Relaxed point defects in GeO2 (Pbcn)

Each is one defect in a periodic cell, named by the atoms that it adds and removes. Nearby atoms may have rearranged, and its site needn't be the most stable one. Unless it was free, the lattice is the bulk crystal's, which may come from another functional.

One O vacancy (Ge32O63, charge +2), loosely relaxed in r2SCAN:
95
Lattice="8.6206 -5.3256 0 8.6206 5.3256 0 0 -5.3256 9.5416" pbc="T T T"
O 16.15 -0.707 0.297
O 11.981 -0.531 0.34
O 7.481 -3.272 0.379
O 3.295 -0.589 0.387
O 7.613 -0.593 0.379
O 7.437 2.04 0.378
O 11.788 2.077 0.379
O 11.623 -3.295 0.498
Ge 8.401 -4.685 1.074
Ge 10.873 -1.657 1.12
Ge 15.025 -1.892 1.195
Ge 2.153 -1.823 1.178
Ge 6.472 -1.803 1.2
Ge 4.29 0.826 1.205
Ge 8.608 0.847 1.185
Ge 12.967 0.885 1.184
O 5.484 -3.246 2.01
O 5.302 -0.596 2.023
O 9.629 -0.644 1.997
O 13.923 -0.609 1.997
O 0.982 -0.544 1.972
O 5.424 2.049 2.031
O 9.767 2.068 2.001
O 7.645 -4.71 2.743
O 7.544 -2.104 2.737
O 11.705 -2.105 2.736
O 16.086 -2.066 2.746
O 11.927 0.588 2.743
O 11.876 -4.725 2.775
O 3.149 -2.058 2.76
O 7.625 0.584 2.762
Ge 8.631 -6.182 3.573
Ge 6.472 -3.496 3.582
Ge 4.311 -0.86 3.594
Ge 8.634 -0.844 3.589
Ge 12.944 -0.815 3.583
Ge 6.476 1.814 3.585
Ge 10.78 1.825 3.575
Ge 10.93 -3.522 3.762
O 5.317 -4.716 4.387
O 9.642 -4.695 4.355
O 1.16 -2.056 4.388
O 5.488 -2.061 4.377
O 9.805 -2.095 4.381
O 14.085 -2.055 4.377
O 5.306 0.599 4.383
O 9.632 0.595 4.387
O 7.632 -5.906 5.131
O 7.485 -3.263 5.138
O 16.093 -3.247 5.143
O 7.632 -0.605 5.147
O 11.925 -0.588 5.143
O 11.935 -5.913 5.161
O 3.162 -3.251 5.151
O 11.869 -3.221 5.235
Ge 6.467 -7.126 5.955
Ge 10.783 -7.148 5.977
Ge 4.305 -4.477 5.972
Ge 8.628 -4.478 5.966
Ge 12.988 -4.503 5.99
Ge 6.482 -1.839 5.951
Ge 10.794 -1.793 5.998
Ge 8.617 0.859 5.957
O 5.311 -5.913 6.779
O 9.632 -5.915 6.776
O 1.146 -3.252 6.787
O 5.459 -3.258 6.767
O 9.793 -3.259 6.768
O 14.1 -3.247 6.772
O 5.345 -0.61 6.769
O 9.631 -0.588 6.764
O 7.48 -7.384 7.529
O 7.619 -4.729 7.531
O 11.955 -4.731 7.535
O 16.242 -4.736 7.525
O 7.462 -2.094 7.521
O 11.763 -7.386 7.575
O 3.294 -4.719 7.555
O 11.784 -2.055 7.558
Ge 8.615 -6.157 8.347
Ge 12.97 -6.164 8.321
Ge 6.45 -3.524 8.337
Ge 10.792 -3.514 8.346
Ge 15.094 -3.488 8.326
Ge 8.619 -0.89 8.289
Ge 4.314 -6.164 8.359
Ge 2.124 -3.51 8.365
O 5.477 -7.386 9.17
O 9.754 -7.397 9.224
O 0.957 -4.75 9.175
O 5.284 -4.719 9.174
O 9.637 -4.739 9.17
O 13.965 -4.718 9.155
O 5.405 -2.11 9.164
O 9.76 -2.079 9.154

One O vacancy (Ge32O63, charge +1, atomic moments summing to 0.7 μB), relaxed in r2SCAN:
95
Lattice="8.6206 -5.3256 0 8.6206 5.3256 0 0 -5.3256 9.5416" pbc="T T T"
O 11.962 -0.551 0.349
O 7.467 -3.26 0.372
O 3.306 -0.597 0.384
O 7.61 -0.59 0.378
O 16.218 -0.626 0.362
O 7.457 2.061 0.378
O 11.787 2.069 0.376
O 11.676 -3.287 0.464
Ge 10.853 -1.705 1.142
Ge 8.551 -4.554 1.158
Ge 2.159 -1.829 1.186
Ge 6.473 -1.82 1.19
Ge 15.07 -1.841 1.195
Ge 4.31 0.83 1.202
Ge 8.612 0.845 1.186
Ge 12.958 0.87 1.189
O 5.476 -3.252 2.011
O 1.007 -0.593 2.005
O 5.318 -0.602 2.014
O 9.623 -0.638 1.996
O 13.929 -0.601 2
O 5.449 2.062 2.012
O 9.773 2.055 2.003
O 7.527 -2.102 2.741
O 11.742 -2.078 2.737
O 7.62 -4.734 2.77
O 11.911 -4.735 2.763
O 3.16 -2.072 2.764
O 16.091 -2.072 2.76
O 7.621 0.586 2.761
O 11.926 0.59 2.75
Ge 8.624 -6.183 3.583
Ge 6.473 -3.504 3.583
Ge 10.821 -3.52 3.636
Ge 4.312 -0.857 3.583
Ge 8.62 -0.842 3.583
Ge 12.94 -0.825 3.581
Ge 6.468 1.817 3.578
Ge 10.779 1.82 3.579
O 5.312 -4.721 4.391
O 9.624 -4.731 4.386
O 1.156 -2.07 4.394
O 5.485 -2.062 4.379
O 9.774 -2.078 4.378
O 14.08 -2.063 4.382
O 5.308 0.597 4.382
O 9.627 0.593 4.388
O 7.619 -5.922 5.148
O 16.089 -3.259 5.146
O 7.621 -0.6 5.147
O 11.924 -0.597 5.144
O 11.932 -5.926 5.154
O 3.162 -3.259 5.154
O 7.474 -3.263 5.151
O 11.799 -3.25 5.161
Ge 10.779 -7.151 5.972
Ge 6.462 -7.14 5.959
Ge 4.308 -4.484 5.971
Ge 8.618 -4.486 5.969
Ge 12.947 -4.487 5.962
Ge 6.475 -1.829 5.96
Ge 10.78 -1.816 5.972
Ge 8.62 0.848 5.962
O 5.311 -5.918 6.778
O 9.627 -5.924 6.783
O 1.15 -3.256 6.784
O 5.458 -3.256 6.774
O 9.777 -3.263 6.771
O 14.086 -3.255 6.768
O 5.328 -0.599 6.763
O 9.625 -0.598 6.768
O 7.472 -7.388 7.531
O 3.301 -4.722 7.547
O 7.616 -4.727 7.539
O 11.941 -4.727 7.528
O 16.24 -4.73 7.53
O 7.462 -2.072 7.537
O 11.78 -2.064 7.538
O 11.769 -7.387 7.565
Ge 12.96 -6.157 8.325
Ge 6.457 -3.509 8.345
Ge 10.783 -3.507 8.344
Ge 15.089 -3.496 8.334
Ge 8.62 -0.858 8.329
Ge 4.307 -6.168 8.351
Ge 8.612 -6.164 8.351
Ge 2.14 -3.51 8.358
O 5.465 -7.386 9.161
O 9.76 -7.398 9.208
O 0.996 -4.742 9.158
O 5.293 -4.715 9.167
O 9.633 -4.736 9.166
O 13.952 -4.722 9.155
O 5.436 -2.08 9.167
O 9.769 -2.074 9.159

One Ge vacancy (Ge31O64, charge -4), loosely relaxed in r2SCAN:
95
Lattice="8.6206 -5.3256 0 8.6206 5.3256 0 0 -5.3256 9.5416" pbc="T T T"
O 7.414 -3.2 0.318
O 11.81 -3.264 0.36
O 3.333 -0.607 0.381
O 7.618 -0.581 0.374
O 11.898 -0.617 0.394
O 16.152 -0.634 0.356
O 7.468 2.035 0.38
O 11.769 2.059 0.391
Ge 6.496 -1.896 1.154
Ge 10.746 -1.896 1.228
Ge 2.125 -1.782 1.208
Ge 15.116 -1.783 1.174
Ge 4.315 0.832 1.183
Ge 8.621 0.833 1.191
Ge 12.926 0.831 1.199
O 5.432 -3.264 2.022
O 1.091 -0.633 2.026
O 5.344 -0.617 1.987
O 9.624 -0.581 2.008
O 13.91 -0.607 2.001
O 9.775 2.035 2.002
O 5.473 2.059 1.991
O 9.828 -3.2 2.064
O 7.527 -4.765 2.826
O 11.984 -4.732 2.779
O 3.2 -2.094 2.769
O 16.089 -2.081 2.756
O 7.452 -2.048 2.779
O 11.838 -2.043 2.798
O 7.617 0.598 2.768
O 11.916 0.605 2.779
Ge 8.621 -6.048 3.426
Ge 10.761 -3.505 3.536
Ge 6.52 -3.547 3.555
Ge 4.34 -0.859 3.562
Ge 8.621 -0.858 3.563
Ge 12.94 -0.827 3.586
Ge 6.477 1.837 3.562
Ge 10.761 1.847 3.576
O 5.292 -4.722 4.41
O 9.648 -4.721 4.409
O 5.475 -2.077 4.402
O 14.095 -2.062 4.398
O 1.15 -2.049 4.381
O 9.77 -2.044 4.409
O 5.333 0.599 4.394
O 9.62 0.599 4.387
O 11.943 -5.932 5.146
O 11.775 -3.264 5.149
O 16.092 -3.278 5.147
O 7.608 -0.598 5.138
O 7.646 -5.943 5.158
O 3.156 -3.264 5.152
O 7.478 -3.26 5.176
O 11.924 -0.603 5.162
Ge 10.759 -7.152 5.948
Ge 8.62 -4.511 5.95
Ge 6.493 -7.147 5.957
Ge 4.311 -4.483 5.962
Ge 12.931 -4.482 5.963
Ge 6.483 -1.826 5.976
Ge 10.75 -1.821 5.967
Ge 8.622 0.815 5.973
O 1.142 -3.259 6.747
O 5.319 -5.929 6.761
O 9.634 -5.922 6.786
O 5.466 -3.263 6.772
O 9.77 -3.277 6.777
O 14.087 -3.264 6.775
O 5.299 -0.607 6.778
O 9.598 -0.617 6.766
O 7.473 -7.37 7.515
O 11.767 -7.403 7.521
O 3.328 -4.722 7.514
O 7.621 -4.727 7.536
O 11.908 -4.727 7.53
O 16.214 -4.721 7.515
O 11.768 -2.062 7.526
O 7.473 -2.049 7.543
Ge 4.301 -6.152 8.337
Ge 6.482 -3.478 8.347
Ge 8.621 -6.182 8.361
Ge 12.902 -6.185 8.361
Ge 2.101 -3.546 8.368
Ge 10.765 -3.487 8.361
Ge 15.102 -3.506 8.387
Ge 8.622 -0.722 8.497
O 5.404 -7.369 9.125
O 9.789 -7.372 9.144
O 1.094 -4.763 9.097
O 5.325 -4.721 9.144
O 13.877 -4.732 9.144
O 9.625 -4.727 9.155
O 5.422 -2.095 9.154
O 9.774 -2.08 9.168

One Ge vacancy (Ge31O64, charge -3, atomic moments summing to 0.9 μB), loosely relaxed in r2SCAN:
95
Lattice="8.6206 -5.3256 0 8.6206 5.3256 0 0 -5.3256 9.5416" pbc="T T T"
O 7.412 -3.221 0.334
O 11.805 -3.262 0.366
O 3.318 -0.602 0.374
O 7.618 -0.585 0.374
O 11.905 -0.616 0.394
O 16.171 -0.64 0.368
O 7.468 2.038 0.383
O 11.773 2.055 0.383
Ge 6.494 -1.883 1.156
Ge 10.747 -1.883 1.225
Ge 2.137 -1.804 1.191
Ge 15.106 -1.803 1.189
Ge 4.314 0.831 1.185
Ge 8.621 0.83 1.191
Ge 12.928 0.829 1.197
O 5.437 -3.262 2.016
O 9.829 -3.22 2.048
O 1.073 -0.64 2.016
O 5.337 -0.616 1.987
O 9.623 -0.585 2.009
O 13.923 -0.602 2.007
O 9.775 2.038 1.998
O 5.47 2.056 1.999
O 7.538 -4.762 2.81
O 11.966 -4.738 2.773
O 3.187 -2.086 2.76
O 7.459 -2.053 2.775
O 16.091 -2.081 2.76
O 11.834 -2.042 2.793
O 7.615 0.597 2.769
O 11.92 0.606 2.776
Ge 8.611 -6.068 3.457
Ge 10.766 -3.499 3.541
Ge 6.512 -3.538 3.559
Ge 4.337 -0.855 3.563
Ge 8.619 -0.853 3.567
Ge 12.94 -0.827 3.588
Ge 6.474 1.832 3.571
Ge 10.76 1.84 3.575
O 5.297 -4.72 4.408
O 9.638 -4.72 4.394
O 5.475 -2.074 4.399
O 14.093 -2.063 4.398
O 1.149 -2.046 4.373
O 9.77 -2.046 4.404
O 5.327 0.598 4.393
O 9.618 0.6 4.388
O 11.941 -5.929 5.144
O 3.155 -3.259 5.148
O 11.774 -3.264 5.148
O 7.609 -0.596 5.142
O 7.64 -5.939 5.158
O 7.477 -3.257 5.172
O 16.092 -3.276 5.152
O 11.924 -0.6 5.16
Ge 10.761 -7.149 5.946
Ge 6.486 -7.145 5.959
Ge 4.311 -4.48 5.962
Ge 8.619 -4.506 5.95
Ge 12.931 -4.481 5.962
Ge 6.481 -1.824 5.977
Ge 10.756 -1.82 5.965
Ge 8.623 0.82 5.974
O 5.318 -5.925 6.764
O 9.634 -5.92 6.782
O 1.144 -3.256 6.752
O 5.466 -3.26 6.775
O 9.771 -3.276 6.772
O 14.089 -3.264 6.777
O 5.302 -0.604 6.779
O 9.604 -0.613 6.766
O 7.472 -7.372 7.52
O 11.768 -7.399 7.523
O 3.324 -4.719 7.516
O 7.623 -4.726 7.535
O 11.915 -4.728 7.531
O 16.226 -4.719 7.53
O 11.77 -2.063 7.526
O 7.473 -2.046 7.55
Ge 4.301 -6.152 8.335
Ge 6.483 -3.485 8.348
Ge 8.623 -6.177 8.357
Ge 12.906 -6.182 8.359
Ge 2.11 -3.535 8.364
Ge 10.768 -3.492 8.352
Ge 15.097 -3.499 8.383
Ge 8.631 -0.742 8.467
O 5.407 -7.368 9.131
O 9.782 -7.378 9.148
O 1.083 -4.76 9.114
O 5.322 -4.719 9.148
O 9.626 -4.727 9.154
O 13.896 -4.738 9.151
O 5.435 -2.086 9.162
O 9.772 -2.08 9.163

One interstitial O atom (Ge32O65, charge -2), loosely relaxed in r2SCAN:
97
Lattice="8.6206 -5.3256 0 8.6206 5.3256 0 0 -5.3256 9.5416" pbc="T T T"
O 7.472 -3.271 0.383
O 11.771 -3.279 0.386
O 3.3 -0.611 0.385
O 7.601 -0.608 0.379
O 11.92 -0.613 0.365
O 16.236 -0.605 0.394
O 7.454 2.057 0.399
O 11.775 2.056 0.365
Ge 8.618 -4.499 1.201
Ge 2.154 -1.854 1.197
Ge 6.469 -1.856 1.222
Ge 10.761 -1.822 1.196
Ge 15.073 -1.823 1.206
Ge 4.3 0.822 1.204
Ge 8.608 0.823 1.212
Ge 12.931 0.84 1.202
O 5.488 -3.295 2.022
O 9.772 -3.28 2.005
O 1.019 -0.619 2.003
O 5.312 -0.612 2.017
O 9.568 -0.644 2.003
O 13.909 -0.614 2.007
O 5.452 2.049 2.013
O 9.755 2.063 2.008
O 11.75 0.505 2.628
O 7.633 -4.769 2.748
O 3.219 -2.119 2.738
O 11.805 -2.122 2.729
O 11.908 -4.763 2.769
O 7.457 -2.097 2.788
O 16.084 -2.083 2.763
O 7.598 0.586 2.765
Ge 8.64 -6.202 3.589
Ge 10.766 -3.522 3.584
Ge 4.314 -0.87 3.595
Ge 8.588 -0.868 3.614
Ge 12.846 -0.848 3.572
Ge 6.457 1.815 3.584
Ge 10.81 1.793 3.583
Ge 6.48 -3.583 3.706
O 4.845 -4.548 4.167
O 1.264 -2.072 4.312
O 9.887 -1.993 4.326
O 9.589 -4.707 4.394
O 5.48 -2.064 4.427
O 14.096 -1.999 4.38
O 5.275 0.614 4.378
O 9.615 0.608 4.39
O 6.766 -4.695 5.109
O 7.558 -0.449 5.132
O 11.929 -5.924 5.161
O 3.103 -3.252 5.214
O 11.781 -3.271 5.15
O 16.019 -3.317 5.157
O 7.816 -2.757 5.187
O 11.896 -0.632 5.19
O 8.048 -6.393 5.318
Ge 6.497 -7.104 5.944
Ge 4.329 -4.471 5.942
Ge 8.424 -4.408 5.881
Ge 10.728 -7.118 5.971
Ge 12.932 -4.477 5.969
Ge 6.513 -1.765 5.984
Ge 10.749 -1.843 5.978
Ge 8.609 0.869 5.958
O 5.3 -5.919 6.782
O 9.769 -3.273 6.781
O 1.108 -3.234 6.796
O 5.469 -3.224 6.79
O 14.07 -3.236 6.776
O 5.318 -0.579 6.79
O 9.589 -0.601 6.769
O 9.724 -5.854 6.87
O 11.783 -7.397 7.541
O 3.303 -4.724 7.536
O 7.441 -7.375 7.574
O 7.626 -4.704 7.577
O 11.956 -4.71 7.552
O 16.236 -4.71 7.553
O 11.763 -2.064 7.55
O 7.439 -2.023 7.613
Ge 4.299 -6.172 8.349
Ge 8.632 -6.155 8.337
Ge 2.159 -3.497 8.345
Ge 10.752 -3.522 8.338
Ge 15.076 -3.488 8.347
Ge 12.923 -6.17 8.351
Ge 6.454 -3.498 8.364
Ge 8.619 -0.828 8.363
O 5.444 -7.398 9.183
O 9.766 -7.403 9.173
O 1.008 -4.732 9.164
O 5.299 -4.731 9.17
O 9.623 -4.732 9.195
O 13.941 -4.734 9.171
O 5.439 -2.072 9.183
O 9.764 -2.067 9.165

One interstitial O atom (Ge32O65, charge -1, atomic moments summing to 0.9 μB), loosely relaxed in r2SCAN:
97
Lattice="8.6206 -5.3256 0 8.6206 5.3256 0 0 -5.3256 9.5416" pbc="T T T"
O 7.469 -3.269 0.389
O 11.765 -3.269 0.38
O 3.3 -0.603 0.381
O 7.603 -0.608 0.383
O 11.918 -0.605 0.378
O 16.234 -0.602 0.393
O 7.454 2.061 0.387
O 11.786 2.065 0.382
Ge 8.615 -4.494 1.198
Ge 2.157 -1.839 1.198
Ge 6.462 -1.845 1.219
Ge 10.756 -1.819 1.193
Ge 15.07 -1.83 1.194
Ge 4.294 0.829 1.198
Ge 8.61 0.832 1.199
Ge 12.94 0.844 1.213
O 5.486 -3.283 2.032
O 9.763 -3.273 2.006
O 1.013 -0.61 2.004
O 5.306 -0.607 2.012
O 9.588 -0.621 2.006
O 13.916 -0.614 2.006
O 5.445 2.048 2.004
O 9.761 2.065 2.005
O 11.788 -2.104 2.739
O 16.078 -2.094 2.745
O 11.813 0.537 2.682
O 7.623 -4.765 2.756
O 11.905 -4.751 2.767
O 3.191 -2.098 2.751
O 7.467 -2.081 2.777
O 7.602 0.589 2.758
Ge 8.627 -6.21 3.564
Ge 10.766 -3.513 3.579
Ge 4.311 -0.864 3.586
Ge 12.87 -0.85 3.568
Ge 8.598 -0.848 3.602
Ge 6.449 1.807 3.573
Ge 10.791 1.802 3.578
Ge 6.515 -3.549 3.681
O 5.01 -4.616 4.24
O 1.216 -2.078 4.342
O 9.591 -4.717 4.397
O 5.473 -2.065 4.419
O 9.852 -2.009 4.353
O 14.063 -2.046 4.377
O 5.272 0.599 4.383
O 9.618 0.609 4.389
O 7.576 -0.473 5.137
O 7.863 -6.398 5.207
O 11.917 -5.927 5.155
O 6.97 -4.656 5.191
O 15.998 -3.355 5.166
O 3.122 -3.255 5.185
O 11.767 -3.269 5.157
O 7.747 -2.785 5.166
O 11.904 -0.612 5.172
Ge 6.433 -7.201 5.967
Ge 10.741 -7.132 5.962
Ge 4.308 -4.475 5.951
Ge 12.908 -4.49 5.966
Ge 8.592 -4.386 5.963
Ge 10.77 -1.816 5.975
Ge 6.483 -1.744 5.985
Ge 8.611 0.858 5.962
O 5.309 -5.927 6.768
O 9.646 -5.869 6.801
O 14.044 -3.263 6.8
O 1.118 -3.238 6.786
O 5.479 -3.244 6.765
O 9.788 -3.237 6.801
O 5.298 -0.577 6.793
O 9.601 -0.596 6.775
O 11.768 -7.387 7.535
O 3.302 -4.721 7.535
O 11.924 -4.723 7.549
O 11.774 -2.057 7.55
O 7.44 -7.394 7.562
O 7.648 -4.697 7.59
O 16.233 -4.718 7.553
O 7.44 -2.025 7.593
Ge 4.31 -6.166 8.349
Ge 8.609 -6.159 8.343
Ge 2.151 -3.498 8.346
Ge 12.912 -6.167 8.361
Ge 6.457 -3.5 8.352
Ge 10.774 -3.508 8.366
Ge 15.08 -3.504 8.366
Ge 8.617 -0.832 8.363
O 5.449 -7.396 9.18
O 9.761 -7.392 9.161
O 1.003 -4.729 9.164
O 5.301 -4.729 9.162
O 9.633 -4.733 9.186
O 13.931 -4.733 9.174
O 5.437 -2.073 9.169
O 9.77 -2.065 9.169

One interstitial Ge atom (Ge33O64, charge +4), loosely relaxed in r2SCAN:
97
Lattice="8.6206 -5.3256 0 8.6206 5.3256 0 0 -5.3256 9.5416" pbc="T T T"
O 11.795 -3.24 0.334
O 7.494 -3.251 0.391
O 3.307 -0.595 0.392
O 7.606 -0.588 0.405
O 11.913 -0.567 0.391
O 16.241 -0.591 0.371
O 7.466 2.077 0.379
O 11.791 2.073 0.376
Ge 8.622 -4.488 1.186
Ge 2.148 -1.815 1.184
Ge 6.479 -1.828 1.208
Ge 10.77 -1.828 1.164
Ge 15.098 -1.816 1.185
Ge 4.316 0.874 1.155
Ge 8.624 0.869 1.183
Ge 12.932 0.874 1.215
O 9.753 -3.251 1.978
O 5.452 -3.24 2.037
O 1.006 -0.59 2
O 5.337 -0.567 1.978
O 9.644 -0.586 1.964
O 13.941 -0.595 1.979
O 5.457 2.073 1.995
O 9.78 2.079 1.99
O 11.905 -4.711 2.732
O 11.761 -2.086 2.735
O 7.62 -4.729 2.76
O 3.163 -2.063 2.785
O 7.426 -2.053 2.814
O 16.082 -2.066 2.754
O 7.642 0.607 2.757
O 11.945 0.59 2.773
Ge 4.296 -0.759 3.45
Ge 8.587 -6.158 3.535
Ge 10.731 -3.504 3.544
Ge 12.942 -0.905 3.516
Ge 8.679 -0.834 3.503
Ge 10.78 1.792 3.52
Ge 6.463 -3.561 3.554
Ge 6.477 1.816 3.556
O 1.104 -2.11 4.341
O 5.323 -4.78 4.387
O 9.644 -4.776 4.405
O 9.739 -2.087 4.379
O 14.082 -2.105 4.393
O 5.269 0.577 4.406
O 9.683 0.596 4.387
O 5.434 -2.035 4.472
O 7.484 -3.279 5.128
O 11.734 -3.292 5.126
O 16.106 -3.277 5.137
O 11.912 -0.698 5.101
O 7.657 -0.518 5.057
O 11.907 -6.082 5.192
O 7.643 -5.945 5.157
O 3.2 -3.345 5.206
Ge 8.639 0.836 5.942
Ge 6.505 -7.188 5.951
Ge 10.389 -7.114 5.956
Ge 4.309 -4.783 5.957
Ge 8.61 -4.495 5.969
Ge 12.932 -4.345 5.955
Ge 4.317 -2.111 5.957
Ge 10.739 -1.864 5.96
Ge 6.875 -1.781 5.955
O 5.419 -3.356 6.711
O 5.348 -0.761 6.719
O 5.33 -6.025 6.811
O 9.591 -5.851 6.849
O 1.14 -3.279 6.788
O 9.762 -3.28 6.774
O 14.132 -3.294 6.785
O 9.598 -0.623 6.753
O 11.816 -7.36 7.441
O 7.505 -7.413 7.531
O 3.297 -4.784 7.525
O 11.979 -4.75 7.505
O 16.225 -4.777 7.505
O 7.566 -4.733 7.524
O 11.783 -2.107 7.517
O 7.524 -2.114 7.572
Ge 4.304 -6.236 8.396
Ge 8.57 -6.162 8.405
Ge 2.161 -3.561 8.359
Ge 6.466 -3.537 8.389
Ge 10.771 -3.51 8.357
Ge 15.136 -3.504 8.366
Ge 8.658 -0.831 8.378
Ge 12.952 -6.088 8.461
O 9.824 -7.38 9.099
O 5.3 -4.738 9.137
O 5.464 -2.066 9.126
O 5.487 -7.413 9.177
O 1.005 -4.73 9.153
O 9.606 -4.721 9.151
O 13.962 -4.712 9.179
O 9.785 -2.066 9.156

One interstitial Ge atom (Ge33O64, charge +2), loosely relaxed in r2SCAN:
97
Lattice="8.6206 -5.3256 0 8.6206 5.3256 0 0 -5.3256 9.5416" pbc="T T T"
O 7.604 -0.564 0.342
O 7.473 -3.245 0.396
O 11.776 -3.238 0.379
O 3.311 -0.576 0.386
O 11.903 -0.574 0.395
O 16.227 -0.576 0.382
O 7.489 2.11 0.408
O 11.796 2.087 0.411
Ge 8.627 -4.468 1.192
Ge 2.153 -1.78 1.188
Ge 6.461 -1.776 1.159
Ge 10.775 -1.811 1.19
Ge 15.088 -1.774 1.221
Ge 8.627 0.846 1.169
Ge 12.922 0.847 1.21
Ge 4.302 0.86 1.186
O 5.439 -3.215 1.97
O 9.772 -3.238 2
O 0.998 -0.576 1.991
O 5.323 -0.575 1.995
O 9.646 -0.574 1.984
O 13.945 -0.563 2.037
O 5.456 2.082 1.983
O 9.752 2.087 1.966
O 7.494 -2.032 2.732
O 7.635 0.589 2.741
O 7.619 -4.713 2.781
O 11.939 -4.715 2.755
O 16.07 -2.062 2.779
O 3.132 -2.043 2.758
O 11.779 -2.049 2.762
O 11.969 0.625 2.813
Ge 8.614 -6.18 3.527
Ge 10.814 -3.479 3.535
Ge 6.474 -3.409 3.455
Ge 6.452 1.77 3.522
Ge 10.717 1.844 3.506
Ge 12.937 -0.875 3.566
Ge 4.301 -0.835 3.558
Ge 8.664 -0.83 3.552
O 9.69 -4.762 4.324
O 1.09 -2.056 4.387
O 5.488 -2.062 4.395
O 9.751 -2.106 4.406
O 14.066 -2.114 4.388
O 5.314 0.574 4.397
O 9.658 0.588 4.38
O 5.351 -4.69 4.458
O 11.91 -5.927 5.142
O 16.106 -3.354 5.105
O 3.111 -3.168 5.056
O 7.662 -0.617 5.129
O 11.901 -0.614 5.129
O 7.561 -6.01 5.201
O 7.482 -3.392 5.187
O 11.756 -3.275 5.162
Ge 10.759 -7.146 5.945
Ge 9.026 -4.438 5.95
Ge 6.46 -4.753 5.96
Ge 12.894 -4.519 5.957
Ge 3.895 -4.435 5.97
Ge 15.085 -2.11 5.961
Ge 10.789 -1.823 5.975
Ge 6.465 -1.69 5.96
Ge 8.656 0.806 5.964
O 5.371 -6.015 6.719
O 5.445 -3.392 6.733
O 9.648 -5.939 6.791
O 14.065 -3.356 6.815
O 1.175 -3.276 6.756
O 5.267 -0.618 6.79
O 9.64 -0.603 6.777
O 9.816 -3.172 6.861
O 7.485 -7.442 7.532
O 11.799 -7.432 7.513
O 16.235 -4.753 7.523
O 7.578 -4.691 7.459
O 11.892 -4.739 7.54
O 7.441 -2.063 7.525
O 11.838 -2.059 7.532
O 3.237 -4.764 7.598
Ge 4.314 -6.182 8.391
Ge 8.612 -6.202 8.355
Ge 12.886 -6.156 8.368
Ge 15.097 -3.557 8.398
Ge 2.114 -3.48 8.385
Ge 10.83 -3.484 8.411
Ge 8.628 -0.836 8.361
Ge 6.454 -3.409 8.465
O 5.48 -7.389 9.141
O 5.31 -4.714 9.139
O 9.579 -4.701 9.107
O 9.77 -7.375 9.158
O 0.989 -4.715 9.165
O 13.913 -4.736 9.18
O 5.435 -2.032 9.188
O 9.796 -2.044 9.159

One interstitial Ge atom (Ge33O64, charge +3, atomic moments summing to 0.9 μB), loosely relaxed in r2SCAN:
97
Lattice="8.6206 -5.3256 0 8.6206 5.3256 0 0 -5.3256 9.5416" pbc="T T T"
O 11.794 -3.24 0.335
O 7.494 -3.251 0.391
O 3.306 -0.595 0.391
O 7.603 -0.589 0.407
O 11.91 -0.567 0.399
O 16.242 -0.589 0.373
O 7.467 2.075 0.381
O 11.791 2.074 0.377
Ge 8.623 -4.487 1.185
Ge 2.149 -1.816 1.186
Ge 6.477 -1.829 1.207
Ge 10.771 -1.829 1.163
Ge 15.098 -1.816 1.184
Ge 4.316 0.874 1.155
Ge 8.624 0.869 1.184
Ge 12.932 0.874 1.215
O 9.753 -3.251 1.979
O 5.452 -3.24 2.034
O 1.005 -0.589 1.997
O 5.338 -0.566 1.971
O 9.645 -0.588 1.963
O 13.942 -0.594 1.979
O 5.456 2.074 1.993
O 9.78 2.076 1.989
O 11.905 -4.709 2.729
O 11.762 -2.086 2.735
O 7.619 -4.727 2.759
O 3.16 -2.063 2.78
O 7.428 -2.052 2.811
O 16.081 -2.065 2.753
O 7.644 0.606 2.756
O 11.947 0.589 2.773
Ge 4.299 -0.759 3.45
Ge 8.586 -6.156 3.533
Ge 10.734 -3.505 3.546
Ge 12.944 -0.906 3.517
Ge 8.681 -0.834 3.503
Ge 10.783 1.795 3.522
Ge 6.462 -3.556 3.558
Ge 6.477 1.814 3.555
O 1.095 -2.111 4.33
O 5.328 -4.785 4.386
O 9.645 -4.778 4.403
O 9.741 -2.088 4.378
O 14.084 -2.103 4.393
O 5.28 0.583 4.398
O 9.685 0.595 4.385
O 5.43 -2.038 4.463
O 7.491 -3.284 5.126
O 11.736 -3.293 5.125
O 16.108 -3.277 5.138
O 11.913 -0.702 5.1
O 7.663 -0.52 5.055
O 11.911 -6.076 5.187
O 7.643 -5.948 5.158
O 3.21 -3.354 5.201
Ge 8.639 0.832 5.942
Ge 6.504 -7.192 5.951
Ge 10.378 -7.112 5.951
Ge 4.312 -4.785 5.957
Ge 8.609 -4.495 5.97
Ge 12.933 -4.356 5.956
Ge 4.316 -2.106 5.956
Ge 10.742 -1.866 5.96
Ge 6.876 -1.783 5.961
O 5.414 -3.359 6.713
O 5.339 -0.75 6.725
O 5.333 -6.028 6.811
O 1.134 -3.284 6.787
O 9.76 -3.278 6.774
O 14.132 -3.293 6.786
O 9.602 -0.624 6.753
O 9.585 -5.848 6.854
O 11.817 -7.364 7.448
O 7.506 -7.414 7.534
O 3.295 -4.787 7.527
O 16.222 -4.778 7.507
O 7.563 -4.733 7.527
O 11.967 -4.744 7.514
O 11.784 -2.104 7.519
O 7.532 -2.113 7.583
Ge 4.302 -6.233 8.394
Ge 8.568 -6.16 8.407
Ge 2.163 -3.557 8.354
Ge 6.464 -3.534 8.389
Ge 10.771 -3.511 8.357
Ge 15.134 -3.504 8.365
Ge 8.659 -0.83 8.378
Ge 12.948 -6.086 8.462
O 9.82 -7.378 9.101
O 5.299 -4.738 9.138
O 5.466 -2.065 9.132
O 5.485 -7.412 9.176
O 1.006 -4.727 9.153
O 9.604 -4.72 9.154
O 13.963 -4.709 9.181
O 9.786 -2.065 9.158
